Relaxed surfaces of Y3CBi (Cmmm)

Miller indices refer to the conventional cell with roughly a = 6.9 Å, b = 14.6 Å, c = 4.9 Å. A slab's termination, or an adsorbate's site, needn't be the most stable one. Unless it was free, the lattice is the bulk crystal's, which may come from another functional.

A (110) slab (4 Bi, 4 C and 12 Y atoms), relaxed in r2SCAN with the first 14 atoms held:
20
Lattice="4.8662 0 0 0 8.0644 0 0 0 26.8529" pbc="T T F"
Bi 2.433 7.901 6.555
Y 0 2.074 7.219
Y 2.433 4.662 7.713
C 0 4.511 7.976
Y 0 6.909 8.478
C 0 1.214 9.448
Y 2.433 1.188 9.46
Y 0 3.595 10.125
Bi 2.433 6.159 10.91
Y 0 0.326 11.754
Bi 2.433 2.558 12.599
Y 0 5.122 13.384
Y 2.433 7.529 14.049
C 0 7.503 14.061
Y 0 1.791 14.796
Y 2.433 4.124 15.642
C 0 4.109 15.726
Y 0 6.616 16.359
Bi 2.433 1.03 17.048
Y 0 3.193 17.81

A (110) slab with O added as an adsorbate (8 Bi, 8 C, 1 O and 24 Y atoms), relaxed in r2SCAN with the first 28 atoms held:
41
Lattice="4.8662 8.0644 0 -4.8662 8.0644 0 0 0 26.8529" pbc="T T F"
Bi -2.433 7.901 6.555
Bi 2.433 7.901 6.555
Y 0 2.074 7.219
Y 0 10.138 7.219
Y -2.433 4.662 7.713
Y 2.433 4.662 7.713
C 0 4.511 7.976
C 0 12.575 7.976
Y 0 6.909 8.478
Y 0 14.973 8.478
C 0 1.214 9.448
C 0 9.278 9.448
Y -2.433 9.253 9.46
Y 2.433 9.253 9.46
Y 0 3.595 10.125
Y 0 11.659 10.125
Bi -2.433 6.159 10.91
Bi 2.433 6.159 10.91
Y 0 0.326 11.754
Y 0 8.391 11.754
Bi -2.433 10.622 12.599
Bi 2.433 10.622 12.599
Y 0 5.122 13.384
Y 0 13.187 13.384
Y -2.433 7.529 14.049
Y 2.433 7.529 14.049
C 0 7.503 14.061
C 0 15.568 14.061
Y -0.034 1.795 14.83
Y 0.034 9.86 14.83
Y 2.433 4.151 15.549
C 0.016 4.115 15.753
C -0.016 12.18 15.753
Y -2.433 4.099 15.851
Y 0.018 6.65 16.323
Y -0.018 14.715 16.323
Bi -2.433 8.877 16.964
Bi 2.433 9.044 17.08
O 2.433 4.077 17.836
Y 0.435 3.278 17.868
Y -0.435 11.342 17.868

A (110) slab with O added as an adsorbate (8 Bi, 8 C, 1 O and 24 Y atoms), relaxed in r2SCAN with the first 28 atoms held:
41
Lattice="4.8662 8.0644 0 -4.8662 8.0644 0 0 0 26.8529" pbc="T T F"
Bi -2.433 7.901 6.555
Bi 2.433 7.901 6.555
Y 0 2.074 7.219
Y 0 10.138 7.219
Y -2.433 4.662 7.713
Y 2.433 4.662 7.713
C 0 4.511 7.976
C 0 12.575 7.976
Y 0 6.909 8.478
Y 0 14.973 8.478
C 0 1.214 9.448
C 0 9.278 9.448
Y -2.433 9.253 9.46
Y 2.433 9.253 9.46
Y 0 3.595 10.125
Y 0 11.659 10.125
Bi -2.433 6.159 10.91
Bi 2.433 6.159 10.91
Y 0 0.326 11.754
Y 0 8.391 11.754
Bi -2.433 10.622 12.599
Bi 2.433 10.622 12.599
Y 0 5.122 13.384
Y 0 13.187 13.384
Y -2.433 7.529 14.049
Y 2.433 7.529 14.049
C 0 7.503 14.061
C 0 15.568 14.061
Y 0.024 1.828 14.806
Y -0.024 9.892 14.806
Y -2.433 4.238 15.587
C -0.011 4.173 15.719
Y 2.433 4.231 15.712
C 0.011 12.237 15.719
O -2.433 6.377 16.013
Y -0.234 6.673 16.375
Y 0.234 14.738 16.375
Bi 2.433 9.096 16.986
Bi -2.433 9.403 17.141
Y -0.122 3.232 17.803
Y 0.122 11.297 17.803

A (110) slab (8 Bi, 8 C and 24 Y atoms), relaxed in r2SCAN with the first 28 atoms held:
40
Lattice="4.8662 8.0644 0 -4.8662 8.0644 0 0 0 26.8529" pbc="T T F"
Bi -2.433 7.901 6.555
Bi 2.433 7.901 6.555
Y 0 2.074 7.219
Y 0 10.138 7.219
Y -2.433 4.662 7.713
Y 2.433 4.662 7.713
C 0 4.511 7.976
C 0 12.575 7.976
Y 0 6.909 8.478
Y 0 14.973 8.478
C 0 1.214 9.448
C 0 9.278 9.448
Y -2.433 9.253 9.46
Y 2.433 9.253 9.46
Y 0 3.595 10.125
Y 0 11.659 10.125
Bi -2.433 6.159 10.91
Bi 2.433 6.159 10.91
Y 0 0.326 11.754
Y 0 8.391 11.754
Bi -2.433 10.622 12.599
Bi 2.433 10.622 12.599
Y 0 5.122 13.384
Y 0 13.187 13.384
Y -2.433 7.529 14.049
Y 2.433 7.529 14.049
C 0 7.503 14.061
C 0 15.568 14.061
Y -0.001 1.79 14.801
Y 0.001 9.854 14.801
Y -2.433 4.126 15.645
Y 2.433 4.12 15.646
C 0.001 4.109 15.732
C -0.001 12.173 15.732
Y 0.02 6.607 16.355
Y -0.02 14.671 16.355
Bi -2.433 9.082 17.047
Bi 2.433 9.104 17.05
Y 0 3.19 17.813
Y 0 11.254 17.813

A (110) slab (4 Bi, 4 C and 12 Y atoms), relaxed in RPBE with the first 10 atoms held:
20
Lattice="4.9202 0 0 0 8.1303 0 0 0 27.0013" pbc="T T F"
Bi 2.46 7.988 6.549
Y 0 2.117 7.265
Y 2.46 4.712 7.752
C 0 4.583 7.998
Y 0 6.984 8.53
Y 2.46 1.195 9.508
C 0 1.285 9.521
Y 0 3.656 10.167
Bi 2.46 6.235 10.98
Y 0 0.374 11.827
Bi 2.46 2.64 12.7
Y 0 5.248 13.5
C 0 7.606 14.185
Y 2.46 7.64 14.17
Y 0 1.864 14.917
Y 2.46 4.221 15.767
C 0 4.212 15.86
Y 0 6.742 16.485
Bi 2.46 1.093 17.225
Y 0 3.3 17.947

A (110) slab (4 Bi, 4 C and 12 Y atoms), relaxed in RPBE with the first 10 atoms held:
20
Lattice="4.9202 0 0 0 8.1303 0 0 0 27.0013" pbc="T T F"
Y 0 3.306 6.569
Bi 2.46 1.095 7.295
Y 0 6.744 8.04
C 0 4.215 8.659
Y 2.46 4.223 8.747
Y 0 1.864 9.594
C 0 7.622 10.34
Y 2.46 7.649 10.353
Y 0 5.222 11.014
Bi 2.46 2.644 11.827
Y 0 0.342 12.713
Bi 2.46 6.261 13.569
Y 0 3.755 14.362
C 0 1.339 14.993
Y 2.46 1.262 14.996
Y 0 7.061 16.024
C 0 4.65 16.534
Y 2.46 4.779 16.779
Y 0 2.185 17.245
Bi 2.46 8.07 17.979

A (110) slab with O added as an adsorbate (8 Bi, 8 C, 1 O and 24 Y atoms), relaxed in RPBE with the first 20 atoms held:
41
Lattice="4.9202 8.1303 0 -4.9202 8.1303 0 0 0 27.0013" pbc="T T F"
Bi -2.46 7.988 6.549
Bi 2.46 7.988 6.549
Y 0 2.117 7.265
Y 0 10.247 7.265
Y -2.46 4.712 7.752
Y 2.46 4.712 7.752
C 0 4.583 7.998
C 0 12.713 7.998
Y 0 6.984 8.53
Y 0 15.115 8.53
C 0 1.285 9.521
Y -2.46 9.325 9.508
Y 2.46 9.325 9.508
C 0 9.415 9.521
Y 0 3.656 10.167
Y 0 11.787 10.167
Bi -2.46 6.235 10.98
Bi 2.46 6.235 10.98
Y 0 0.374 11.827
Y 0 8.504 11.827
Bi -2.46 10.756 12.697
Bi 2.46 10.759 12.728
Y -0.125 5.212 13.54
Y 0.125 13.342 13.54
Y -2.46 7.629 14.133
Y 2.46 7.609 14.123
C -0.009 7.592 14.182
C 0.009 15.722 14.182
Y -0.033 1.844 14.956
Y 0.033 9.974 14.956
Y 2.46 4.233 15.665
C 0.015 4.194 15.895
C -0.015 12.324 15.895
Y -2.46 4.177 16.023
Y 0.041 6.76 16.452
Y -0.041 14.89 16.452
Bi -2.46 8.935 17.142
Bi 2.46 9.151 17.248
Y 0.45 3.334 18.007
O 2.46 4.131 17.984
Y -0.45 11.464 18.007

A (110) slab with O added as an adsorbate (8 Bi, 8 C, 1 O and 24 Y atoms), relaxed in RPBE with the first 20 atoms held:
41
Lattice="4.9202 8.1303 0 -4.9202 8.1303 0 0 0 27.0013" pbc="T T F"
Y 0 3.306 6.569
Y 0 11.436 6.569
Bi -2.46 9.225 7.295
Bi 2.46 9.225 7.295
Y 0 6.744 8.04
Y 0 14.874 8.04
Y -2.46 4.223 8.747
C 0 4.215 8.659
Y 2.46 4.223 8.747
C 0 12.345 8.659
Y 0 1.864 9.594
Y 0 9.994 9.594
C 0 7.622 10.34
C 0 15.752 10.34
Y -2.46 7.649 10.353
Y 2.46 7.649 10.353
Y 0 5.222 11.014
Y 0 13.353 11.014
Bi -2.46 10.774 11.827
Bi 2.46 10.774 11.827
Y 0.002 0.328 12.722
Y -0.002 8.459 12.722
Bi 2.46 6.244 13.523
Bi -2.46 6.295 13.546
Y -0.228 3.698 14.308
Y 0.229 11.829 14.309
C 0.014 1.329 15.002
Y -2.46 9.434 15.023
C -0.013 9.461 15.002
Y 2.46 9.272 15.088
Y -0.058 7.009 16.055
Y 0.058 15.14 16.054
C -0.029 4.55 16.464
C 0.029 12.68 16.465
Y 2.46 4.743 16.595
Y -2.46 4.637 16.895
O -2.46 10.757 17.007
Y 0.227 2.205 17.26
Y -0.227 10.335 17.26
Bi -2.459 7.663 17.991
Bi 2.46 8.126 18.048

A (110) slab (8 Bi, 8 C and 24 Y atoms), relaxed in RPBE with the first 20 atoms held:
40
Lattice="4.9202 8.1303 0 -4.9202 8.1303 0 0 0 27.0013" pbc="T T F"
Bi -2.46 7.988 6.549
Bi 2.46 7.988 6.549
Y 0 2.117 7.265
Y 0 10.247 7.265
Y -2.46 4.712 7.752
Y 2.46 4.712 7.752
C 0 4.583 7.998
C 0 12.713 7.998
Y 0 6.984 8.53
Y 0 15.115 8.53
C 0 1.285 9.521
Y -2.46 9.325 9.508
Y 2.46 9.325 9.508
C 0 9.415 9.521
Y 0 3.656 10.167
Y 0 11.787 10.167
Bi -2.46 6.235 10.98
Bi 2.46 6.235 10.98
Y 0 0.374 11.827
Y 0 8.504 11.827
Bi -2.46 10.768 12.699
Bi 2.46 10.766 12.7
Y 0 5.247 13.5
Y 0 13.377 13.5
Y -2.46 7.637 14.169
C 0 7.602 14.183
Y 2.46 7.635 14.172
C 0 15.733 14.183
Y 0.001 1.858 14.921
Y -0.001 9.989 14.921
Y -2.46 4.215 15.77
Y 2.46 4.219 15.768
C 0.001 4.21 15.865
C -0.001 12.34 15.865
Y -0.001 6.737 16.482
Y 0.001 14.867 16.482
Bi -2.46 9.22 17.229
Bi 2.46 9.22 17.226
Y 0.002 3.293 17.949
Y -0.002 11.424 17.949
